Relaxed surfaces of Ba6Bi3O2 (I4/mmm)

Miller indices refer to the conventional cell with roughly a = 5.4 Å, c = 28.7 Å. A slab's termination, or an adsorbate's site, needn't be the most stable one. Unless it was free, the lattice is the bulk crystal's, which may come from another functional.

A (001) slab (Ba6Bi3O2), relaxed in r2SCAN+rVV10:
11
Lattice="5.301 0 0 0 5.301 0 0 0 26.8634" pbc="T T F"
Ba 0 0 7.96
Bi 2.65 2.65 8.441
O 0 0 10.398
Ba 2.65 0 11.003
Ba 0 2.65 11.003
Bi 2.65 2.65 13.432
Ba 2.65 0 15.86
Ba 0 2.65 15.86
O 0 0 16.465
Bi 2.65 2.65 18.422
Ba 0 0 18.903
